Relaxed structures: Fm-3m Mg2Ge(111) on F-43m ZnSe(110)

5 cells of Mg2Ge(111) on 4 of ZnSe(110), with [1-21] along [1-10]; the film is strained by +2.8% and +0.7% in the plane and −0.6% along its normal. The learned potential PET-MAD placed the film on the substrate, for up to three pairs of terminations. DFT then relaxed up to 6 Å on each side of the interface, with the rest of the substrate held and the rest of the film rigid, and the same atoms of each slab alone.

The interface (35 Ge, 70 Mg, 40 Se and 40 Zn atoms), relaxed in r2SCAN+rVV10:
185
Lattice="-7.9828 0 0 -3.9914 -11.2894 0 0 0 57.6" pbc="T T F"
Se -7.986 -6.933 6.979
Se -3.995 -6.933 6.979
Se -7.986 -1.288 6.979
Se -3.995 -1.288 6.979
Zn -9.983 -8.054 7.612
Zn -5.992 -8.054 7.612
Zn -5.992 -2.409 7.612
Zn -2 -2.409 7.612
Zn -7.982 -5.657 9.048
Zn -3.991 -5.657 9.048
Zn -7.982 -0.012 9.048
Zn -3.991 -0.012 9.048
Se -9.979 -9.882 9.149
Se -5.988 -9.882 9.149
Se -5.988 -4.237 9.149
Se -1.996 -4.237 9.149
Zn -9.977 -8.457 11.148
Zn -5.986 -8.457 11.148
Se -7.982 -7.038 11.104
Se -3.991 -7.038 11.104
Zn -5.986 -2.812 11.148
Zn -1.994 -2.812 11.148
Se -7.982 -1.393 11.104
Se -3.991 -1.393 11.104
Se -9.979 -9.878 13.118
Se -5.987 -9.878 13.118
Zn -7.983 -5.645 13.118
Zn -3.991 -5.645 13.118
Se -5.987 -4.234 13.118
Se -1.996 -4.234 13.118
Zn -3.991 0 13.118
Zn 0 0 13.118
Zn -9.979 -8.467 15.113
Zn -5.987 -8.467 15.113
Se -7.983 -7.056 15.113
Se -3.991 -7.056 15.113
Zn -5.987 -2.822 15.113
Zn -1.996 -2.822 15.113
Se -7.983 -1.411 15.113
Se -3.991 -1.411 15.113
Se -9.979 -9.878 17.109
Se -5.987 -9.878 17.109
Zn -7.983 -5.645 17.109
Zn -3.991 -5.645 17.109
Se -5.987 -4.234 17.109
Se -1.996 -4.234 17.109
Zn -3.991 0 17.109
Zn 0 0 17.109
Zn -9.979 -8.467 19.105
Zn -5.987 -8.467 19.105
Se -7.983 -7.056 19.105
Se -3.991 -7.056 19.105
Zn -5.987 -2.822 19.105
Zn -1.996 -2.822 19.105
Se -7.983 -1.411 19.105
Se -3.991 -1.411 19.105
Zn -3.978 -11.251 21.037
Se -5.969 -4.272 21.049
Se -9.968 -9.857 21.086
Se -5.994 -9.897 21.073
Zn -7.972 -5.656 21.136
Se -2.008 -4.281 21.057
Zn -3.996 -5.715 21.181
Zn -4.002 -0.028 21.156
Zn -5.937 -8.467 23.028
Zn -9.992 -8.322 23.005
Zn -5.96 -2.857 23.002
Zn -2.024 -2.833 23.003
Se -7.986 -1.47 22.959
Se -7.919 -7.07 23.149
Se -3.991 -1.431 23.194
Se -4.022 -6.986 23.287
Zn -4.013 -10.966 24.489
Se -9.931 -9.9 24.853
Se -1.876 -4.348 24.886
Se -6.137 -4.139 25.022
Se -6.028 -9.879 25.083
Zn -4.023 -0.093 25.338
Zn -7.952 -5.924 25.358
Zn -4.026 -5.231 25.43
Mg -5.668 -2.582 27.101
Mg -5.466 -7.18 27.22
Mg -9.659 -9.191 27.263
Mg -1.48 -0.133 27.293
Mg -9.555 -4.54 27.388
Ge -8.162 -6.932 27.811
Ge -4.235 -0.27 27.925
Ge -4.217 -4.822 28.067
Ge -8.202 -2.385 28.148
Ge -4.181 -9.243 28.278
Mg -6.851 -9.245 28.96
Mg -2.901 -6.995 29.037
Mg -6.853 -4.722 28.97
Mg -2.893 -2.411 28.975
Mg -6.871 -0.225 29.03
Mg -8.175 -6.95 30.804
Mg -4.196 -4.766 30.843
Mg -8.199 -2.44 30.83
Mg -4.213 -0.226 30.825
Mg -4.188 -9.235 30.905
Ge -6.901 -9.237 31.707
Ge -6.858 -4.728 31.727
Ge -2.895 -2.476 31.724
Ge -2.826 -6.97 31.766
Ge -6.835 -0.208 31.777
Mg -9.522 -9.239 32.654
Mg -5.53 -6.981 32.654
Mg -9.522 -4.723 32.654
Mg -5.531 -2.465 32.654
Mg -1.539 -0.207 32.654
Mg -6.864 -9.238 34.485
Mg -2.873 -6.98 34.485
Mg -6.864 -4.722 34.485
Mg -2.873 -2.465 34.485
Mg -6.864 -0.207 34.485
Ge -9.523 -9.238 35.39
Ge -5.532 -6.981 35.39
Ge -9.523 -4.723 35.39
Ge -5.532 -2.465 35.39
Ge -1.54 -0.207 35.39
Mg -4.2 -9.239 36.292
Mg -8.191 -6.981 36.292
Mg -4.2 -4.723 36.292
Mg -8.191 -2.465 36.292
Mg -4.2 -0.207 36.292
Mg -9.525 -9.238 38.124
Mg -5.533 -6.98 38.124
Mg -9.525 -4.722 38.124
Mg -5.533 -2.465 38.124
Mg -1.542 -0.207 38.124
Ge -4.201 -9.238 39.028
Ge -8.193 -6.981 39.028
Ge -4.201 -4.723 39.028
Ge -8.193 -2.465 39.028
Ge -4.201 -0.207 39.028
Mg -6.861 -9.239 39.931
Mg -2.87 -6.981 39.931
Mg -6.861 -4.723 39.931
Mg -2.87 -2.465 39.931
Mg -6.861 -0.207 39.931
Mg -4.203 -9.238 41.763
Mg -8.194 -6.98 41.763
Mg -4.203 -4.722 41.763
Mg -8.194 -2.465 41.763
Mg -4.203 -0.207 41.763
Ge -6.862 -9.238 42.667
Ge -2.871 -6.981 42.667
Ge -6.862 -4.723 42.667
Ge -2.871 -2.465 42.667
Ge -6.862 -0.207 42.667
Mg -9.522 -9.239 43.57
Mg -5.53 -6.981 43.57
Mg -9.522 -4.723 43.57
Mg -5.531 -2.465 43.57
Mg -1.539 -0.207 43.57
Mg -6.864 -9.238 45.401
Mg -2.873 -6.98 45.401
Mg -6.864 -4.722 45.401
Mg -2.873 -2.465 45.401
Mg -6.864 -0.207 45.401
Ge -9.524 -9.239 46.286
Ge -5.532 -6.981 46.286
Ge -9.524 -4.723 46.286
Ge -5.532 -2.465 46.286
Ge -1.541 -0.207 46.286
Mg -4.2 -9.239 47.218
Mg -8.191 -6.981 47.218
Mg -4.2 -4.723 47.218
Mg -8.191 -2.465 47.218
Mg -4.2 -0.207 47.218
Mg -9.53 -9.239 49.011
Mg -5.539 -6.981 49.011
Mg -9.53 -4.723 49.011
Mg -5.539 -2.465 49.011
Mg -1.547 -0.207 49.011
Ge -4.216 -9.241 50.002
Ge -8.208 -6.983 50.002
Ge -4.216 -4.725 50.002
Ge -8.208 -2.467 50.002
Ge -4.216 -0.209 50.002
Mg -6.875 -9.238 50.656
Mg -2.884 -6.98 50.656
Mg -6.875 -4.723 50.656
Mg -2.884 -2.465 50.656
Mg -6.875 -0.207 50.656

The strained slab of Fm-3m Mg2Ge(111) alone (35 Ge and 70 Mg atoms), relaxed in r2SCAN+rVV10:
105
Lattice="-7.9828 0 0 -3.9914 -11.2894 0 0 0 38.4" pbc="T T F"
Mg -9.509 -9.244 7.564
Mg -5.517 -6.986 7.564
Mg -9.509 -4.728 7.564
Mg -5.517 -2.47 7.564
Mg -1.526 -0.212 7.564
Ge -4.188 -9.243 8.211
Ge -8.179 -6.985 8.211
Ge -4.188 -4.727 8.211
Ge -8.179 -2.469 8.211
Ge -4.188 -0.212 8.211
Mg -6.857 -9.243 9.203
Mg -2.865 -6.985 9.203
Mg -6.857 -4.727 9.203
Mg -2.865 -2.469 9.203
Mg -6.857 -0.211 9.203
Mg -4.202 -9.242 11.003
Mg -8.193 -6.984 11.002
Mg -4.201 -4.726 11.002
Mg -8.193 -2.468 11.002
Mg -4.201 -0.21 11.002
Ge -6.862 -9.241 11.928
Ge -2.871 -6.983 11.928
Ge -6.862 -4.726 11.928
Ge -2.871 -2.467 11.928
Ge -6.862 -0.21 11.928
Mg -9.523 -9.241 12.83
Mg -5.531 -6.983 12.83
Mg -9.523 -4.725 12.83
Mg -5.531 -2.467 12.83
Mg -1.54 -0.209 12.83
Mg -6.865 -9.24 14.662
Mg -2.873 -6.982 14.662
Mg -6.865 -4.724 14.662
Mg -2.873 -2.466 14.662
Mg -6.865 -0.209 14.662
Ge -9.524 -9.24 15.566
Ge -5.532 -6.982 15.566
Ge -9.524 -4.724 15.566
Ge -5.532 -2.467 15.566
Ge -1.541 -0.209 15.566
Mg -4.201 -9.241 16.469
Mg -8.192 -6.983 16.469
Mg -4.201 -4.725 16.469
Mg -8.192 -2.467 16.469
Mg -4.201 -0.209 16.469
Mg -9.526 -9.24 18.3
Mg -5.534 -6.982 18.3
Mg -9.526 -4.724 18.3
Mg -5.534 -2.466 18.3
Mg -1.543 -0.209 18.3
Ge -4.202 -9.24 19.204
Ge -8.193 -6.982 19.204
Ge -4.202 -4.724 19.204
Ge -8.193 -2.467 19.204
Ge -4.202 -0.209 19.204
Mg -6.862 -9.241 20.108
Mg -2.87 -6.983 20.108
Mg -6.862 -4.725 20.108
Mg -2.87 -2.467 20.108
Mg -6.862 -0.209 20.108
Mg -4.204 -9.24 21.939
Mg -8.195 -6.982 21.939
Mg -4.204 -4.724 21.939
Mg -8.195 -2.466 21.939
Mg -4.204 -0.209 21.939
Ge -6.863 -9.24 22.843
Ge -2.871 -6.982 22.843
Ge -6.863 -4.724 22.843
Ge -2.871 -2.467 22.843
Ge -6.863 -0.209 22.843
Mg -9.523 -9.241 23.746
Mg -5.531 -6.983 23.746
Mg -9.523 -4.725 23.746
Mg -5.531 -2.467 23.746
Mg -1.54 -0.209 23.746
Mg -6.865 -9.24 25.577
Mg -2.873 -6.982 25.577
Mg -6.865 -4.724 25.577
Mg -2.873 -2.466 25.577
Mg -6.865 -0.209 25.577
Ge -9.524 -9.24 26.463
Ge -5.533 -6.982 26.463
Ge -9.524 -4.725 26.463
Ge -5.533 -2.467 26.463
Ge -1.542 -0.209 26.463
Mg -4.201 -9.241 27.394
Mg -8.192 -6.983 27.394
Mg -4.201 -4.725 27.394
Mg -8.192 -2.467 27.394
Mg -4.201 -0.209 27.394
Mg -9.531 -9.241 29.187
Mg -5.54 -6.983 29.187
Mg -9.531 -4.725 29.187
Mg -5.54 -2.467 29.187
Mg -1.548 -0.209 29.187
Ge -4.217 -9.243 30.178
Ge -8.209 -6.985 30.178
Ge -4.217 -4.727 30.178
Ge -8.209 -2.469 30.178
Ge -4.217 -0.211 30.178
Mg -6.876 -9.24 30.832
Mg -2.884 -6.982 30.832
Mg -6.876 -4.724 30.832
Mg -2.884 -2.466 30.832
Mg -6.876 -0.209 30.832
